Relaxed structures from a DFT study of these cases:
- solid Ti(C10H21N3)(C5H5)2 (C10H21N3 has SMILES CC(C)N=C([N-]C(C)C)[N-]C(C)C); molecular crystal, 4 formula units per primitive cell
- gaseous Ti(C10H21N3)(C5H5)2 (C10H21N3 has SMILES CC(C)N=C([N-]C(C)C)[N-]C(C)C); 4 formula units per primitive cell

They can include metastable forms, forms that only their symmetry keeps from distorting, and reference structures, such as a clean host or a free molecule. Many lattices were held, and may come from another functional.

The crystal (Ti(C10H21N3)(C5H5)2), relaxed in rev-vdW-DF2 with the lattice free:
{"group": "P2_1/c", "cell": {"a": 14.566, "b": 8.448, "c": 17.891, "beta": 119.45}, "sites": [["C", "4e", 0.0161, 0.2476, 0.0532], ["C", "4e", 0.0335, 0.5113, 0.2224], ["C", "4e", 0.0591, 0.6046, 0.1685], ["C", "4e", 0.097, 0.5653, 0.3079], ["C", "4e", 0.1261, 0.2191, 0.5661], ["C", "4e", 0.1398, 0.7112, 0.2212], ["C", "4e", 0.1649, 0.6852, 0.3079], ["C", "4e", 0.1822, 0.1269, 0.0668], ["C", "4e", 0.193, 0.2454, 0.349], ["C", "4e", 0.2145, 0.1612, 0.2909], ["C", "4e", 0.2693, 0.0295, 0.6485], ["C", "4e", 0.2822, 0.1597, 0.9015], ["C", "4e", 0.287, 0.7419, 0.5496], ["C", "4e", 0.3177, 0.2017, 0.3081], ["C", "4e", 0.3486, 0.6017, 0.0723], ["C", "4e", 0.3593, 0.1875, 0.8763], ["C", "4e", 0.3692, 0.5522, 0.9997], ["C", "4e", 0.4124, 0.6314, 0.2671], ["C", "4e", 0.4281, 0.7214, 0.3466], ["C", "4e", 0.4938, 0.0217, 0.211], ["H", "4e", 0.0207, 0.1852, 0.1092], ["H", "4e", 0.0248, 0.5929, 0.0995], ["H", "4e", 0.025, 0.5831, 0.7984], ["H", "4e", 0.0286, 0.672, 0.5037], ["H", "4e", 0.0299, 0.6432, 0.9566], ["H", "4e", 0.0972, 0.5176, 0.3644], ["H", "4e", 0.1198, 0.1473, 0.512], ["H", "4e", 0.1204, 0.2383, 0.3521], ["H", "4e", 0.1363, 0.0615, 0.0061], ["H", "4e", 0.1603, 0.0811, 0.241], ["H", "4e", 0.1794, 0.7066, 0.6995], ["H", "4e", 0.1923, 0.0487, 0.1198], ["H", "4e", 0.2091, 0.7405, 0.9923], ["H", "4e", 0.2254, 0.7466, 0.364], ["H", "4e", 0.2603, 0.1545, 0.0746], ["H", "4e", 0.274, 0.7011, 0.6021], ["H", "4e", 0.2905, 0.0809, 0.9526], ["H", "4e", 0.2939, 0.5317, 0.9404], ["H", "4e", 0.329, 0.6474, 0.5358], ["H", "4e", 0.3559, 0.1616, 0.2724], ["H", "4e", 0.3679, 0.6862, 0.8303], ["H", "4e", 0.41, 0.7214, 0.2213], ["H", "4e", 0.4141, 0.059, 0.5151], ["H", "4e", 0.4146, 0.6437, 0.9879], ["H", "4e", 0.4203, 0.0908, 0.1858], ["H", "4e", 0.4246, 0.6408, 0.3937], ["H", "4e", 0.4269, 0.6221, 0.1298], ["H", "4e", 0.4369, 0.1332, 0.9045], ["H", "4e", 0.4838, 0.565, 0.6616], ["H", "4e", 0.4939, 0.2209, 0.622], ["H", "4e", 0.4944, 0.0444, 0.7319], ["N", "4e", 0.1891, 0.1277, 0.6436], ["N", "4e", 0.2876, 0.022, 0.5841], ["N", "4e", 0.3135, 0.5446, 0.2283], ["Ti", "4e", 0.2102, 0.0585, 0.756]]}

A free molecule (20 C, 31 H, 3 N and 1 Ti atoms), relaxed in rev-vdW-DF2:
55
pbc="F F F"
H -2.781 1.919 0.06
H -3.647 2.925 -1.138
H -2.165 3.539 -0.345
H -1.085 3.978 -2.623
H -2.573 3.385 -3.426
H -0.984 2.661 -3.816
H 1.984 1.479 -2.369
H 3.334 0.588 -1.596
H 3.422 2.361 -1.782
H 2.618 2.011 1.881
H 3.845 2.523 0.7
H 3.604 0.791 1.032
H -3.099 -1.438 1.089
H -2.158 -2.756 0.347
H -3.726 -2.279 -0.35
H -2.829 -1.696 -2.681
H -1.317 -0.754 -2.808
H -1.287 -2.399 -2.125
H -2.304 1.189 -2.321
H 1.506 2.662 -0.25
H -2.822 -0.037 -0.893
H -0.272 -3.547 -0.48
H 0.727 -3.928 1.987
H 1.367 -1.861 -1.801
H 3.029 -2.513 2.176
H 3.421 -1.261 -0.177
H 1.132 -2.317 3.868
H 2.255 0.093 3.457
H -1.446 -2.187 3.095
H 0.334 1.749 2.496
H -1.933 0.347 2.275
N -0.459 1.729 -1.371
N 1.08 0.65 0.019
N -0.89 -0.406 -0.174
C -2.651 2.642 -0.761
C -1.6 3.083 -3.008
C 2.742 1.518 -1.575
C 3.084 1.758 0.918
C -2.813 -1.897 0.132
C -1.873 -1.469 -2.182
C -1.775 2.06 -1.881
C 2.058 1.702 -0.213
C -2.12 -0.883 -0.782
C -0.176 0.721 -0.599
C 0.648 -3.117 -0.093
C 1.175 -3.32 1.205
C 1.526 -2.259 -0.801
C 2.381 -2.576 1.305
C 2.597 -1.927 0.062
C 0.622 -1.434 3.492
C 1.216 -0.169 3.269
C -0.73 -1.368 3.081
C 0.205 0.707 2.773
C -0.99 -0.033 2.657
Ti 0.589 -0.94 1.046
